Relaxed crystal structures

Pb2ZnMoO6 (R3), relaxed in r2SCAN+U:
{"group": "R3", "cell": {"a": 5.704, "c": 13.942}, "sites": [["Pb", "3a", 0, 0, 0.28], ["Pb", "3a", 0, 0, 0.7889], ["Zn", "3a", 0, 0, 0.5305], ["Mo", "3a", 0, 0, 0.0182], ["O", "9b", 0.679, 0.8018, 0.0836], ["O", "9b", 0.3042, 0.206, 0.9221]]}

Pb2ZnMoO6 (Imm2), relaxed in r2SCAN+U:
{"group": "Imm2", "cell": {"a": 6.139, "b": 7.387, "c": 6.199}, "sites": [["Pb", "4d", 0, 0.2629, 0], ["Zn", "2a", 0, 0, 0.4799], ["Mo", "2b", 0, 0.5, 0.5615], ["O", "4c", 0.2746, 0, 0.8824], ["O", "4c", 0.2867, 0, 0.3503], ["O", "4d", 0, 0.2475, 0.6219]]}

Cu2MoO4 (I-4), relaxed in r2SCAN+U:
{"group": "I-4", "cell": {"a": 4.587, "c": 9.177}, "sites": [["Mo", "2a", 0, 0, 0], ["Cu", "2b", 0, 0, 0.5], ["Cu", "2c", 0, 0.5, 0.25], ["O", "8g", 0.2138, 0.2459, 0.1094]]}

SnMoO4 (C2/c), relaxed in r2SCAN+U:
{"group": "I2/a", "cell": {"a": 5.198, "b": 12.346, "c": 5.679, "beta": 92.82}, "sites": [["Mo", "4e", 0.25, 0.1365, 0], ["Sn", "4e", 0.25, 0.6481, 0], ["O", "8f", 0.1191, 0.0566, 0.2122], ["O", "8f", 0.5081, 0.2174, 0.1486]]}

SnO (P4/nmm), relaxed in r2SCAN+U:
{"group": "P4/nmm", "origin": 2, "cell": {"a": 3.808, "c": 4.938}, "sites": [["Sn", "2c", 0.25, 0.25, 0.2323], ["O", "2a", 0.75, 0.25, 0]]}

Cu2MoO4 (Ibam), relaxed in r2SCAN+U:
{"group": "Ibam", "cell": {"a": 7.717, "b": 11.329, "c": 8.549}, "sites": [["Cu", "8e", 0.25, 0.25, 0.25], ["Cu", "8j", 0.0143, 0.2397, 0], ["Mo", "8j", 0.2188, 0.4884, 0], ["O", "8j", 0.0405, 0.6027, 0], ["O", "8j", 0.1135, 0.095, 0], ["O", "16k", 0.245, 0.1027, 0.3338]]}

Cu2MoO4 (P2/c), relaxed in r2SCAN+U:
{"group": "P2/c", "cell": {"a": 6.223, "b": 5.914, "c": 5.012, "beta": 109.51}, "sites": [["Mo", "2e", 0, 0.1821, 0.25], ["Cu", "2f", 0.5, 0.9026, 0.25], ["Cu", "2f", 0.5, 0.3894, 0.25], ["O", "4g", 0.1845, 0.0909, 0.622], ["O", "4g", 0.2027, 0.3699, 0.2002]]}
